Relaxed surfaces of GdZnGa3 (Pm-3m)

Miller indices refer to the conventional cell with roughly a = 6.5 Å. A slab's termination, or an adsorbate's site, needn't be the most stable one. Unless it was free, the lattice is the bulk crystal's, which may come from another functional.

A (110) slab (27 Ga, 9 Gd and 9 Zn atoms, net moment 21.8 μB), relaxed in r2SCAN+rVV10 with the first 15 atoms held:
45
Lattice="6.5224 0 0 0 9.2241 0 0 0 27.3037" pbc="T T F"
Ga 1.352 4.612 12.302
Ga 5.17 4.612 12.302
Zn 0 2.306 12.696
Gd 3.261 2.306 12.696
Zn 0 6.918 12.696
Gd 3.261 6.918 12.696
Ga 1.352 0 13.089
Ga 5.17 0 13.089
Zn 3.261 0 15.002
Ga 1.352 1.912 15.002
Ga 5.17 1.912 15.002
Gd 0 4.612 15.002
Ga 3.261 4.612 15.002
Ga 1.352 7.312 15.002
Ga 5.17 7.312 15.002
Ga 1.287 0 7.59
Ga 5.235 0 7.59
Ga 1.411 4.612 8.041
Ga 5.111 4.612 8.041
Zn 0 2.311 8.071
Zn 0 6.913 8.071
Gd 3.261 2.119 8.263
Gd 3.261 7.105 8.263
Zn 3.261 4.612 10.263
Ga 1.331 2.755 10.365
Ga 5.191 2.755 10.365
Ga 1.331 6.469 10.365
Ga 5.191 6.469 10.365
Gd 0 0 10.465
Ga 3.261 0 10.493
Ga 1.447 0 17.017
Ga 5.075 0 17.017
Gd 3.261 2.466 17.12
Gd 3.261 6.758 17.12
Zn 0 2.299 17.371
Zn 0 6.925 17.371
Ga 1.299 4.612 17.902
Ga 5.224 4.612 17.902
Ga 3.261 0 19.406
Gd 0 0 19.585
Zn 3.261 4.612 19.669
Ga 1.54 2.581 19.812
Ga 4.982 2.581 19.812
Ga 1.54 6.644 19.812
Ga 4.982 6.644 19.812

A (111) slab (27 Ga, 9 Gd and 9 Zn atoms, net moment 22.1 μB), relaxed in r2SCAN+rVV10 with the first 15 atoms held:
45
Lattice="9.2241 0 0 4.6121 7.9883 0 0 0 26.0345" pbc="T T F"
Ga 9.224 5.326 11.456
Ga 4.612 2.663 11.915
Zn 9.224 2.663 11.915
Zn 6.918 6.657 11.915
Zn 11.53 6.657 11.915
Ga 0 0 12.375
Ga 7.312 4.221 13.017
Ga 11.137 4.221 13.017
Ga 9.224 7.534 13.017
Gd 2.306 1.331 13.798
Gd 6.918 1.331 13.798
Gd 4.612 5.326 13.798
Ga 9.224 3.117 14.579
Ga 7.312 6.43 14.579
Ga 11.137 6.43 14.579
Ga 9.224 0.003 7.953
Zn 2.348 1.359 8.328
Zn 6.876 1.359 8.328
Ga 4.612 2.662 8.34
Zn 4.612 5.276 8.328
Ga 9.224 2.547 8.73
Ga 6.814 6.719 8.729
Ga 11.635 6.719 8.729
Ga 9.224 5.332 8.771
Gd 4.612 0.161 10.107
Gd 2.442 3.919 10.105
Gd 6.782 3.919 10.105
Ga 1.744 1.01 10.759
Ga 7.48 1.01 10.759
Ga 4.612 5.977 10.758
Ga 9.224 0.008 15.337
Ga 4.612 2.657 15.343
Zn 7.049 4.067 15.649
Zn 11.399 4.067 15.649
Zn 9.224 7.852 15.636
Ga 3.006 1.737 17.314
Ga 6.219 1.737 17.314
Gd 9.224 2.264 17.309
Ga 4.612 4.492 17.314
Gd 6.543 6.858 17.313
Gd 11.905 6.858 17.313
Ga 9.224 7.879 18.229
Ga 7.012 4.05 18.253
Ga 11.436 4.05 18.253
Ga 9.224 5.324 18.302

A (221) slab (45 Ga, 15 Gd and 15 Zn atoms, net moment 35.6 μB), relaxed in r2SCAN+rVV10 with the first 29 atoms held:
75
Lattice="9.2241 0 0 4.6121 13.8362 0 0 0 26.516" pbc="T T F"
Gd 4.612 3.075 11.216
Zn 6.918 9.993 11.216
Zn 11.53 9.993 11.216
Ga 4.612 11.399 11.296
Ga 1.912 4.35 11.667
Ga 7.312 4.35 11.667
Ga 9.224 11.137 12.038
Ga 4.612 6.149 12.304
Zn 9.224 6.149 12.304
Gd 6.918 13.067 12.304
Gd 11.53 13.067 12.304
Ga 9.224 1.162 12.569
Ga 7.312 7.949 12.94
Ga 11.137 7.949 12.94
Ga 4.612 0.9 13.311
Zn 2.306 2.306 13.391
Zn 6.918 2.306 13.391
Gd 4.612 9.224 13.391
Ga 9.224 3.712 13.47
Ga 7.312 10.499 13.841
Ga 11.137 10.499 13.841
Ga 4.612 3.45 14.212
Gd 2.306 5.381 14.478
Gd 6.918 5.381 14.478
Ga 4.612 12.299 14.478
Zn 9.224 12.299 14.478
Ga 9.224 7.312 14.743
Ga 2.7 0.262 15.114
Ga 6.525 0.262 15.114
Ga 4.612 13.034 7.601
Ga 4.612 2.786 8.05
Gd 2.516 0.713 8.209
Gd 6.708 0.713 8.209
Ga 9.224 2.407 8.606
Ga 6.717 9.404 8.567
Ga 11.731 9.404 8.567
Ga 4.612 5.204 8.912
Zn 2.287 3.803 9.052
Zn 6.937 3.803 9.052
Gd 9.224 10.994 9.153
Ga 6.374 11.921 9.301
Ga 12.074 11.921 9.301
Ga 9.224 5.108 9.449
Ga 4.612 8.975 10.093
Ga 4.612 0.015 10.249
Zn 9.224 0.048 10.157
Gd 2.447 6.864 10.23
Gd 6.777 6.864 10.23
Ga 1.908 1.813 10.79
Ga 7.316 1.813 10.79
Ga 9.224 8.548 10.865
Ga 4.612 6.984 15.269
Zn 6.941 8.427 15.53
Zn 11.507 8.427 15.53
Gd 9.224 1.43 15.567
Ga 9.224 9.904 15.703
Ga 2.48 2.985 16.398
Ga 6.744 2.985 16.398
Ga 9.224 4.503 16.46
Ga 4.612 9.252 16.51
Gd 6.709 11.544 16.528
Gd 11.739 11.544 16.528
Zn 4.612 4.578 16.642
Ga 9.224 13.085 17.466
Zn 2.312 0.603 17.598
Zn 6.912 0.603 17.598
Ga 4.612 1.952 17.611
Ga 3.207 6.776 17.56
Ga 6.017 6.776 17.56
Gd 9.224 7.455 17.596
Ga 4.612 13.264 17.917
Ga 9.224 10.411 18.295
Ga 6.74 9.183 18.516
Ga 11.708 9.183 18.516
Zn 4.612 10.711 18.617

A (210) slab (36 Ga, 12 Gd and 12 Zn atoms, net moment 28.7 μB), relaxed in r2SCAN+rVV10 with the first 25 atoms held:
60
Lattice="6.5224 0 0 0 14.5846 0 0 0 26.4429" pbc="T T F"
Ga 1.352 12.272 11.105
Ga 5.17 12.272 11.105
Zn 0 0 11.461
Gd 3.261 0 11.461
Gd 0 7.292 11.461
Ga 3.261 7.292 11.461
Ga 1.352 2.312 11.816
Ga 5.17 2.312 11.816
Ga 1.352 9.853 12.314
Ga 5.17 9.853 12.314
Zn 0 4.375 12.919
Gd 3.261 4.375 12.919
Zn 3.261 11.668 12.919
Ga 1.352 13.482 13.524
Ga 5.17 13.482 13.524
Ga 1.352 6.439 14.022
Ga 5.17 6.439 14.022
Gd 0 1.458 14.378
Ga 3.261 1.458 14.378
Zn 0 8.751 14.378
Gd 3.261 8.751 14.378
Ga 1.352 11.063 14.733
Ga 5.17 11.063 14.733
Ga 1.352 4.02 15.231
Ga 5.17 4.02 15.231
Ga 1.343 10.741 7.815
Ga 5.18 10.741 7.815
Ga 1.379 3.659 8.108
Ga 5.144 3.659 8.108
Zn 0 5.923 8.451
Ga 1.294 8.253 8.582
Ga 5.228 8.253 8.582
Ga 3.261 12.851 8.552
Gd 0 13.225 8.674
Gd 3.261 6 8.826
Ga 1.427 1.232 9.099
Ga 5.095 1.232 9.099
Zn 3.261 2.92 9.981
Gd 3.261 9.983 10.094
Zn 0 10.176 10.103
Ga 1.327 4.726 10.621
Ga 5.195 4.726 10.621
Gd 3.261 13.267 15.661
Zn 3.261 5.78 15.9
Zn 0 13.181 15.911
Ga 1.328 7.536 16.405
Ga 5.194 7.536 16.405
Gd 3.261 2.789 17.076
Ga 1.29 0.586 17.246
Ga 5.232 0.586 17.246
Gd 0 10.112 17.25
Zn 0 2.964 17.362
Ga 3.261 10.536 17.442
Ga 1.442 5.106 17.983
Ga 5.08 5.106 17.983
Ga 1.393 12.58 18.214
Ga 5.13 12.58 18.214
Gd 3.261 7.513 18.531
Zn 0 7.212 18.64
Zn 3.261 14.329 18.575
